Relaxed structures from a DFT study of PtAl2 (Fm-3m); fluorite-type structure, in tension along [111]

They can include metastable forms, forms that only their symmetry keeps from distorting, and reference structures, such as a clean host or a free molecule. Many lattices were held, and may come from another functional.

The crystal (PtAl2), relaxed in r2SCAN with its tensile strain held at 1% and its other strains free:
{"group": "R-3m", "cell": {"a": 4.157, "c": 10.319}, "sites": [["Al", "6c", 0, 0, 0.2487], ["Pt", "3a", 0, 0, 0]]}

The crystal (PtAl2), relaxed in r2SCAN with its tensile strain held at 2.5% and its other strains free:
{"group": "R-3m", "cell": {"a": 4.135, "c": 10.473}, "sites": [["Al", "6c", 0, 0, 0.2468], ["Pt", "3a", 0, 0, 0]]}

The crystal (PtAl2), relaxed in r2SCAN with its tensile strain held at 5% and its other strains free:
{"group": "R-3m", "cell": {"a": 4.1, "c": 10.728}, "sites": [["Al", "6c", 0, 0, 0.2442], ["Pt", "3a", 0, 0, 0]]}

The crystal (PtAl2), relaxed in r2SCAN with its tensile strain held at 7.5% and its other strains free:
{"group": "R-3m", "cell": {"a": 4.066, "c": 10.984}, "sites": [["Al", "6c", 0, 0, 0.2419], ["Pt", "3a", 0, 0, 0]]}

The crystal (PtAl2), relaxed in r2SCAN with its tensile strain held at 10% and its other strains free:
{"group": "R-3m", "cell": {"a": 4.03, "c": 11.239}, "sites": [["Al", "6c", 0, 0, 0.2398], ["Pt", "3a", 0, 0, 0]]}

The crystal (PtAl2), relaxed in r2SCAN with its tensile strain held at 12.5% and its other strains free:
{"group": "R-3m", "cell": {"a": 3.991, "c": 11.494}, "sites": [["Al", "6c", 0, 0, 0.2379], ["Pt", "3a", 0, 0, 0]]}

The crystal (PtAl2), relaxed in r2SCAN with its tensile strain held at 15% and its other strains free:
{"group": "R-3m", "cell": {"a": 3.956, "c": 11.75}, "sites": [["Al", "6c", 0, 0, 0.2368], ["Pt", "3a", 0, 0, 0]]}

The crystal (PtAl2), relaxed in r2SCAN with its tensile strain held at 17.5% and its other strains free:
{"group": "R-3m", "cell": {"a": 3.924, "c": 12.005}, "sites": [["Al", "6c", 0, 0, 0.2363], ["Pt", "3a", 0, 0, 0]]}

The crystal (PtAl2), relaxed in r2SCAN with its tensile strain held at 20% and its other strains free:
{"group": "R-3m", "cell": {"a": 3.892, "c": 12.261}, "sites": [["Al", "6c", 0, 0, 0.236], ["Pt", "3a", 0, 0, 0]]}

The crystal (PtAl2), relaxed in r2SCAN with its tensile strain held at 22.5% and its other strains free:
{"group": "R-3m", "cell": {"a": 3.865, "c": 12.516}, "sites": [["Al", "6c", 0, 0, 0.2361], ["Pt", "3a", 0, 0, 0]]}

The crystal (PtAl2), relaxed in r2SCAN with its tensile strain held at 25% and its other strains free:
{"group": "R-3m", "cell": {"a": 3.845, "c": 12.772}, "sites": [["Al", "6c", 0, 0, 0.2369], ["Pt", "3a", 0, 0, 0]]}

The crystal (PtAl2), relaxed in r2SCAN with its tensile strain held at 27.5% and its other strains free:
{"group": "R-3m", "cell": {"a": 3.829, "c": 13.027}, "sites": [["Al", "6c", 0, 0, 0.238], ["Pt", "3a", 0, 0, 0]]}

The crystal (PtAl2), relaxed in r2SCAN with its tensile strain held at 30% and its other strains free:
{"group": "R-3m", "cell": {"a": 3.817, "c": 13.283}, "sites": [["Al", "6c", 0, 0, 0.2395], ["Pt", "3a", 0, 0, 0]]}

The crystal (PtAl2), relaxed in r2SCAN with its tensile strain held at 35% and its other strains free:
{"group": "R-3m", "cell": {"a": 3.798, "c": 13.793}, "sites": [["Al", "6c", 0, 0, 0.2427], ["Pt", "3a", 0, 0, 0]]}

The crystal (PtAl2), relaxed in r2SCAN with its tensile strain held at 37.5% and its other strains free:
{"group": "R-3m", "cell": {"a": 3.79, "c": 14.049}, "sites": [["Al", "6c", 0, 0, 0.2444], ["Pt", "3a", 0, 0, 0]]}

The crystal (PtAl2), relaxed in r2SCAN with its tensile strain held at 32.5% and its other strains free:
{"group": "R-3m", "cell": {"a": 3.805, "c": 13.538}, "sites": [["Al", "6c", 0, 0, 0.2409], ["Pt", "3a", 0, 0, 0]]}

The crystal (PtAl2), relaxed in PBEsol with its tensile strain held at 1% and its other strains free:
{"group": "R-3m", "cell": {"a": 4.155, "c": 10.315}, "sites": [["Al", "6c", 0, 0, 0.2487], ["Pt", "3a", 0, 0, 0]]}

The crystal (PtAl2), relaxed in PBEsol with its tensile strain held at 2.5% and its other strains free:
{"group": "R-3m", "cell": {"a": 4.133, "c": 10.468}, "sites": [["Al", "6c", 0, 0, 0.2468], ["Pt", "3a", 0, 0, 0]]}

The crystal (PtAl2), relaxed in PBEsol with its tensile strain held at 5% and its other strains free:
{"group": "R-3m", "cell": {"a": 4.097, "c": 10.723}, "sites": [["Al", "6c", 0, 0, 0.2441], ["Pt", "3a", 0, 0, 0]]}

The crystal (PtAl2), relaxed in PBEsol with its tensile strain held at 7.5% and its other strains free:
{"group": "R-3m", "cell": {"a": 4.062, "c": 10.978}, "sites": [["Al", "6c", 0, 0, 0.2418], ["Pt", "3a", 0, 0, 0]]}

The crystal (PtAl2), relaxed in PBEsol with its tensile strain held at 10% and its other strains free:
{"group": "R-3m", "cell": {"a": 4.026, "c": 11.234}, "sites": [["Al", "6c", 0, 0, 0.2398], ["Pt", "3a", 0, 0, 0]]}

The crystal (PtAl2), relaxed in PBEsol with its tensile strain held at 12.5% and its other strains free:
{"group": "R-3m", "cell": {"a": 3.988, "c": 11.489}, "sites": [["Al", "6c", 0, 0, 0.238], ["Pt", "3a", 0, 0, 0]]}

The crystal (PtAl2), relaxed in PBEsol with its tensile strain held at 15% and its other strains free:
{"group": "R-3m", "cell": {"a": 3.95, "c": 11.744}, "sites": [["Al", "6c", 0, 0, 0.2368], ["Pt", "3a", 0, 0, 0]]}

The crystal (PtAl2), relaxed in PBEsol with its tensile strain held at 17.5% and its other strains free:
{"group": "R-3m", "cell": {"a": 3.916, "c": 12.0}, "sites": [["Al", "6c", 0, 0, 0.2361], ["Pt", "3a", 0, 0, 0]]}

The crystal (PtAl2), relaxed in PBEsol with its tensile strain held at 20% and its other strains free:
{"group": "R-3m", "cell": {"a": 3.884, "c": 12.255}, "sites": [["Al", "6c", 0, 0, 0.2359], ["Pt", "3a", 0, 0, 0]]}

The crystal (PtAl2), relaxed in PBEsol with its tensile strain held at 22.5% and its other strains free:
{"group": "R-3m", "cell": {"a": 3.857, "c": 12.51}, "sites": [["Al", "6c", 0, 0, 0.236], ["Pt", "3a", 0, 0, 0]]}

The crystal (PtAl2), relaxed in PBEsol with its tensile strain held at 25% and its other strains free:
{"group": "R-3m", "cell": {"a": 3.835, "c": 12.766}, "sites": [["Al", "6c", 0, 0, 0.2365], ["Pt", "3a", 0, 0, 0]]}

The crystal (PtAl2), relaxed in PBEsol with its tensile strain held at 27.5% and its other strains free:
{"group": "R-3m", "cell": {"a": 3.819, "c": 13.021}, "sites": [["Al", "6c", 0, 0, 0.2377], ["Pt", "3a", 0, 0, 0]]}

The crystal (PtAl2), relaxed in PBEsol with its tensile strain held at 30% and its other strains free:
{"group": "R-3m", "cell": {"a": 3.805, "c": 13.276}, "sites": [["Al", "6c", 0, 0, 0.239], ["Pt", "3a", 0, 0, 0]]}

The crystal (PtAl2), relaxed in PBEsol with its tensile strain held at 35% and its other strains free:
{"group": "R-3m", "cell": {"a": 3.783, "c": 13.787}, "sites": [["Al", "6c", 0, 0, 0.2418], ["Pt", "3a", 0, 0, 0]]}

The crystal (PtAl2), relaxed in PBEsol with its tensile strain held at 37.5% and its other strains free:
{"group": "R-3m", "cell": {"a": 3.758, "c": 14.042}, "sites": [["Al", "6c", 0, 0, 0.2422], ["Pt", "3a", 0, 0, 0]]}

The crystal (PtAl2), relaxed in PBEsol with its tensile strain held at 32.5% and its other strains free:
{"group": "R-3m", "cell": {"a": 3.792, "c": 13.531}, "sites": [["Al", "6c", 0, 0, 0.2403], ["Pt", "3a", 0, 0, 0]]}

The crystal (PtAl2), relaxed in RPBE with its tensile strain held at 1% and its other strains free:
{"group": "R-3m", "cell": {"a": 4.212, "c": 10.456}, "sites": [["Al", "6c", 0, 0, 0.2487], ["Pt", "3a", 0, 0, 0]]}

The crystal (PtAl2), relaxed in RPBE with its tensile strain held at 2.5% and its other strains free:
{"group": "R-3m", "cell": {"a": 4.19, "c": 10.611}, "sites": [["Al", "6c", 0, 0, 0.2468], ["Pt", "3a", 0, 0, 0]]}

The crystal (PtAl2), relaxed in RPBE with its tensile strain held at 5% and its other strains free:
{"group": "R-3m", "cell": {"a": 4.154, "c": 10.87}, "sites": [["Al", "6c", 0, 0, 0.2441], ["Pt", "3a", 0, 0, 0]]}

The crystal (PtAl2), relaxed in RPBE with its tensile strain held at 7.5% and its other strains free:
{"group": "R-3m", "cell": {"a": 4.119, "c": 11.129}, "sites": [["Al", "6c", 0, 0, 0.2417], ["Pt", "3a", 0, 0, 0]]}

The crystal (PtAl2), relaxed in RPBE with its tensile strain held at 10% and its other strains free:
{"group": "R-3m", "cell": {"a": 4.084, "c": 11.388}, "sites": [["Al", "6c", 0, 0, 0.2398], ["Pt", "3a", 0, 0, 0]]}

The crystal (PtAl2), relaxed in RPBE with its tensile strain held at 12.5% and its other strains free:
{"group": "R-3m", "cell": {"a": 4.047, "c": 11.647}, "sites": [["Al", "6c", 0, 0, 0.238], ["Pt", "3a", 0, 0, 0]]}

The crystal (PtAl2), relaxed in RPBE with its tensile strain held at 15% and its other strains free:
{"group": "R-3m", "cell": {"a": 4.009, "c": 11.905}, "sites": [["Al", "6c", 0, 0, 0.2367], ["Pt", "3a", 0, 0, 0]]}

The crystal (PtAl2), relaxed in RPBE with its tensile strain held at 17.5% and its other strains free:
{"group": "R-3m", "cell": {"a": 3.973, "c": 12.164}, "sites": [["Al", "6c", 0, 0, 0.2359], ["Pt", "3a", 0, 0, 0]]}

The crystal (PtAl2), relaxed in RPBE with its tensile strain held at 20% and its other strains free:
{"group": "R-3m", "cell": {"a": 3.944, "c": 12.423}, "sites": [["Al", "6c", 0, 0, 0.2359], ["Pt", "3a", 0, 0, 0]]}

The crystal (PtAl2), relaxed in RPBE with its tensile strain held at 22.5% and its other strains free:
{"group": "R-3m", "cell": {"a": 3.916, "c": 12.682}, "sites": [["Al", "6c", 0, 0, 0.236], ["Pt", "3a", 0, 0, 0]]}

The crystal (PtAl2), relaxed in RPBE with its tensile strain held at 25% and its other strains free:
{"group": "R-3m", "cell": {"a": 3.894, "c": 12.941}, "sites": [["Al", "6c", 0, 0, 0.2366], ["Pt", "3a", 0, 0, 0]]}

The crystal (PtAl2), relaxed in RPBE with its tensile strain held at 27.5% and its other strains free:
{"group": "R-3m", "cell": {"a": 3.88, "c": 13.199}, "sites": [["Al", "6c", 0, 0, 0.2378], ["Pt", "3a", 0, 0, 0]]}

The crystal (PtAl2), relaxed in RPBE with its tensile strain held at 30% and its other strains free:
{"group": "R-3m", "cell": {"a": 3.865, "c": 13.458}, "sites": [["Al", "6c", 0, 0, 0.2392], ["Pt", "3a", 0, 0, 0]]}

The crystal (PtAl2), relaxed in RPBE with its tensile strain held at 35% and its other strains free:
{"group": "R-3m", "cell": {"a": 3.846, "c": 13.976}, "sites": [["Al", "6c", 0, 0, 0.2422], ["Pt", "3a", 0, 0, 0]]}

The crystal (PtAl2), relaxed in RPBE with its tensile strain held at 37.5% and its other strains free:
{"group": "R-3m", "cell": {"a": 3.824, "c": 14.235}, "sites": [["Al", "6c", 0, 0, 0.2429], ["Pt", "3a", 0, 0, 0]]}

The crystal (PtAl2), relaxed in RPBE with its tensile strain held at 32.5% and its other strains free:
{"group": "R-3m", "cell": {"a": 3.853, "c": 13.717}, "sites": [["Al", "6c", 0, 0, 0.2405], ["Pt", "3a", 0, 0, 0]]}
